Relaxed structures: F-43m CdS(110) on Fd-3m Y2Ti2O7(110)

3 cells of CdS(110) on 1 of Y2Ti2O7(110), with [1-1-2] along [1-10]; the film is strained by −0.7% and −0.7% in the plane and +0.8% along its normal. The learned potential PET-MAD placed the film on the substrate, for up to three pairs of terminations. DFT then relaxed up to 6 Å on each side of the interface, with the rest of the substrate held and the rest of the film rigid, and the same atoms of each slab alone.

The interface (33 Cd, 84 O, 33 S, 24 Ti and 24 Y atoms), relaxed in r2SCAN+rVV10:
198
Lattice="7.1271 0 0 0 10.0793 0 0 0 57.6" pbc="T T F"
O 2 2.576 6.741
O 5.124 2.575 6.738
Ti 3.562 3.559 7.094
Y 7.125 4.025 7.058
O 2.16 5.068 7.275
O 4.972 5.071 7.276
O 0.002 5.932 8.361
O 0 9.928 8.633
O 3.562 0.152 8.683
Y 1.793 1.359 8.716
Y 5.333 1.358 8.716
O 3.564 7.019 8.673
O 7.126 2.785 8.754
O 3.563 3.017 8.81
Ti 1.869 6.147 8.766
Ti 5.257 6.149 8.765
O 1.45 7.645 10.027
O 5.677 7.645 10.027
O 2 5.03 10.198
O 5.125 5.031 10.196
Y 3.565 8.757 10.216
Ti 0 8.946 10.196
Y 0.001 3.649 10.712
Ti 3.565 3.728 10.67
O 1.444 0.04 10.828
O 5.68 0.04 10.825
O 2.118 2.55 10.872
O 5.009 2.55 10.873
O 3.562 7.64 12.211
O 3.566 0.519 12.337
Ti 1.795 1.181 12.306
Ti 5.347 1.183 12.307
O 0 2.076 12.319
O 3.563 4.652 12.268
O 7.125 5.097 12.325
Y 5.402 6.449 12.273
Y 1.722 6.451 12.271
O 7.126 8.039 12.274
O 1.461 0 13.751
O 5.666 0 13.751
O 2.103 2.52 13.751
O 5.024 2.52 13.751
Y 0 3.78 14.072
Ti 3.564 3.78 14.072
Ti 0 8.819 14.072
Y 3.564 8.819 14.072
O 2.103 5.04 14.393
O 5.024 5.04 14.393
O 1.461 7.559 14.393
O 5.666 7.559 14.393
O 3.564 0 15.854
Y 1.782 1.26 15.854
Y 5.345 1.26 15.854
O 0 2.52 15.854
O 3.564 2.974 15.854
O 0 5.494 15.854
Ti 1.782 6.3 15.854
Ti 5.345 6.3 15.854
O 3.564 7.106 15.854
O 0 9.625 15.854
O 2.103 5.04 17.315
O 5.024 5.04 17.315
O 1.461 7.559 17.315
O 5.666 7.559 17.315
Y 0 3.78 17.636
Ti 3.564 3.78 17.636
Ti 0 8.819 17.636
Y 3.564 8.819 17.636
O 1.461 0 17.956
O 5.666 0 17.956
O 2.103 2.52 17.956
O 5.024 2.52 17.956
O 3.564 0.454 19.417
Ti 1.782 1.26 19.417
Ti 5.345 1.26 19.417
O 0 2.066 19.417
O 3.564 4.586 19.417
O 0 5.04 19.417
Y 1.782 6.3 19.417
Y 5.345 6.3 19.417
O 3.564 7.559 19.417
O 0 8.013 19.417
O 1.461 0 20.878
O 5.666 0 20.878
O 2.103 2.52 20.878
O 5.024 2.52 20.878
Y 0 3.78 21.199
Ti 3.564 3.78 21.199
Ti 0 8.819 21.199
Y 3.564 8.819 21.199
O 2.103 5.04 21.52
O 5.024 5.04 21.52
O 1.461 7.559 21.52
O 5.666 7.559 21.52
O 3.584 0.047 22.949
Y 5.362 1.302 22.889
O 7.122 5.573 22.943
Ti 1.778 6.269 22.944
Y 1.882 1.425 22.979
O 0.006 2.577 23.045
O 3.597 2.978 22.991
Ti 5.337 6.252 22.956
O 3.563 7.121 22.964
O 7.07 9.609 22.971
O 2.088 5.045 24.419
O 5.003 5.055 24.419
O 1.468 7.594 24.383
O 5.632 7.578 24.442
Ti 7.088 8.724 24.662
Y 3.574 8.785 24.676
O 1.483 0.021 24.958
Y 7.112 3.741 25.008
Ti 3.562 3.954 25.022
O 5.678 0.019 25.089
O 2.135 2.568 25.203
O 5.013 2.652 25.337
Ti 1.728 1.099 26.364
Y 1.771 6.368 26.406
O 3.562 0.556 26.511
Ti 5.436 1.221 26.457
O 7.103 5.185 26.539
O 0.043 8.034 26.463
O 0.055 1.968 26.588
O 3.531 4.877 26.607
Y 5.327 6.399 26.625
O 3.524 7.79 26.557
O 1.414 9.915 27.846
O 5.465 0.609 28.227
Y 3.674 9.232 28.236
Ti 0.312 8.462 28.292
O 5.505 7.873 28.376
O 1.566 7.252 28.524
S 2.306 2.005 29.631
Cd 6.97 1.366 29.676
S 5.143 4.948 29.687
Cd 2.805 4.375 30.125
Cd 5.402 7.249 30.511
S 0.04 9.036 30.662
Cd 3.445 1.203 31.758
S 3.738 8.692 31.794
S 5.873 1.95 31.947
Cd 6.069 4.415 32.005
S 1.353 5.245 31.972
Cd 1.484 7.729 32.182
Cd 0.002 1.077 33.95
S 2.426 1.854 33.999
S 4.85 5.339 34.026
Cd 4.824 7.891 34
Cd 2.5 4.375 34.081
S 0.093 8.636 34.119
Cd 3.638 1.077 36.115
S 6.032 1.903 36.112
Cd 6.014 4.437 36.115
S 1.28 5.263 36.112
Cd 1.262 7.796 36.115
S 3.656 8.622 36.112
Cd 0.074 1.077 38.203
S 2.468 1.903 38.201
Cd 2.45 4.437 38.203
S 4.844 5.263 38.201
Cd 4.826 7.796 38.203
S 0.092 8.622 38.201
Cd 3.638 1.077 40.292
S 6.032 1.903 40.29
Cd 6.014 4.437 40.292
S 1.28 5.263 40.29
Cd 1.262 7.796 40.292
S 3.656 8.622 40.29
Cd 0.074 1.077 42.381
S 2.468 1.903 42.378
Cd 2.45 4.437 42.381
S 4.844 5.263 42.378
Cd 4.826 7.796 42.381
S 0.092 8.622 42.378
Cd 3.638 1.077 44.469
S 6.032 1.903 44.467
Cd 6.014 4.437 44.469
S 1.28 5.263 44.467
Cd 1.262 7.796 44.469
S 3.656 8.622 44.467
Cd 0.117 1.049 46.497
Cd 2.493 4.409 46.497
Cd 4.868 7.769 46.497
S 2.506 1.879 46.589
S 4.882 5.239 46.589
S 0.131 8.599 46.589
S 6.047 1.895 48.573
S 1.296 5.255 48.573
S 3.672 8.615 48.573
Cd 3.663 1.062 48.75
Cd 6.039 4.422 48.75
Cd 1.287 7.782 48.75
Cd 0.44 0.821 50.212
Cd 2.816 4.181 50.212
Cd 5.192 7.54 50.212
S 2.577 1.83 50.872
S 4.953 5.19 50.872
S 0.202 8.549 50.872

The strained slab of F-43m CdS(110) alone (33 Cd and 33 S atoms), relaxed in r2SCAN+rVV10:
66
Lattice="7.1271 0 0 0 10.0793 0 0 0 34.56" pbc="T T F"
S 2.591 1.809 6.699
S 4.967 5.168 6.699
S 0.215 8.528 6.699
Cd 0.454 0.8 7.358
Cd 2.829 4.16 7.358
Cd 5.205 7.52 7.358
Cd 3.676 1.042 8.822
Cd 6.052 4.401 8.822
Cd 1.3 7.761 8.822
S 6.061 1.875 8.997
S 1.309 5.234 8.997
S 3.685 8.594 8.997
S 2.52 1.859 10.983
S 4.896 5.218 10.983
S 0.144 8.578 10.983
Cd 0.131 1.029 11.072
Cd 2.506 4.388 11.072
Cd 4.882 7.748 11.072
Cd 3.651 1.057 13.104
S 6.045 1.883 13.102
Cd 6.026 4.417 13.104
S 1.293 5.242 13.102
Cd 1.275 7.776 13.104
S 3.669 8.602 13.102
Cd 0.087 1.057 15.193
S 2.481 1.883 15.19
Cd 2.463 4.417 15.193
S 4.857 5.242 15.19
Cd 4.838 7.776 15.193
S 0.105 8.602 15.19
Cd 3.651 1.057 17.281
S 6.045 1.883 17.279
Cd 6.026 4.417 17.281
S 1.293 5.242 17.279
Cd 1.275 7.776 17.281
S 3.669 8.602 17.279
Cd 0.087 1.057 19.37
S 2.481 1.883 19.367
Cd 2.463 4.417 19.37
S 4.857 5.242 19.367
Cd 4.838 7.776 19.37
S 0.105 8.602 19.367
Cd 3.651 1.057 21.458
S 6.045 1.883 21.456
Cd 6.026 4.417 21.458
S 1.293 5.242 21.456
Cd 1.275 7.776 21.458
S 3.669 8.602 21.456
Cd 0.13 1.029 23.486
Cd 2.505 4.389 23.486
Cd 4.881 7.749 23.486
S 2.519 1.859 23.578
S 4.895 5.219 23.578
S 0.143 8.579 23.578
S 6.06 1.875 25.562
S 1.309 5.235 25.562
S 3.684 8.595 25.562
Cd 3.675 1.042 25.739
Cd 6.051 4.402 25.739
Cd 1.3 7.761 25.739
Cd 0.453 0.801 27.201
Cd 2.829 4.16 27.201
Cd 5.204 7.52 27.201
S 2.59 1.81 27.861
S 4.966 5.17 27.861
S 0.214 8.529 27.861
